La4TiCAs4 (P-6m2)

The formula and the starting structure were drawn at random, so another structure may well be more stable.

Quantum ESPRESSO relaxed the cell in PBEsol, with GBRV 1.5 ultrasoft PBEsol pseudopotentials, cutoffs of 40 Ry for the orbitals and 320 Ry for the density, and Gaussian smearing of 0.1 eV. A copy was also relaxed with the machine-learned potential PET-OMat-S.

Computing times, on virtual CPUs of a shared server
Method | k-points | One run
PBEsol (Quantum ESPRESSO) | 4×4×8 | 2.6 min on 8 CPUs
PET-OMat-S | n/a | under 1 s on 1 CPU
One run is the wall time to compute the 10-atom cell from scratch, at fixed geometry with those k-points, plus any analysis of its bands, orbitals and charges, which differs between methods.

A machine-learned potential finds that this structure, once disturbed, distorts and gains at least 315 meV per atom. The density of states is a broadened average over interpolated bands, and can be 20% or more from the value at the Fermi level itself. The orbitals' densities at the program's own Fermi level add up to more than the PBEsol density of states. Two such values in three are over 10% too low, and some by half. The formation energy's elemental references include diamond-cubic C. The k-mesh alone can make changes of about 3% in the density of states, so its trend here is hardly resolved.

Formation energy (eV/atom): PBEsol gives −0.650, PET-OMat-S gives −0.717
Volume per atom (Å³): PBEsol gives 31.21, PET-OMat-S gives 32.38
Bulk modulus (GPa): PET-OMat-S gives 49
Density of states at E_F (states/eV per atom): PBEsol gives 0.33

It has no band gap in PBEsol.

At 0 K, PET-OMat-S finds it unstable, with imaginary vibration at the zone centre (down to 199i cm⁻¹).

data_La4TiCAs4
_symmetry_space_group_name_H-M 'P-6m2'
_symmetry_Int_Tables_number 187
_cell_length_a 9.27
_cell_length_b 9.27
_cell_length_c 4.194
_cell_angle_alpha 90
_cell_angle_beta 90
_cell_angle_gamma 120
loop_
_atom_site_label
_atom_site_fract_x
_atom_site_fract_y
_atom_site_fract_z
C1 0 0 0.5
Ti1 0 0 0
As1 0.1548 0.3095 0
As2 0.6667 0.3333 0.5
La1 0.3333 0.6667 0
La2 0.3082 0.1541 0.5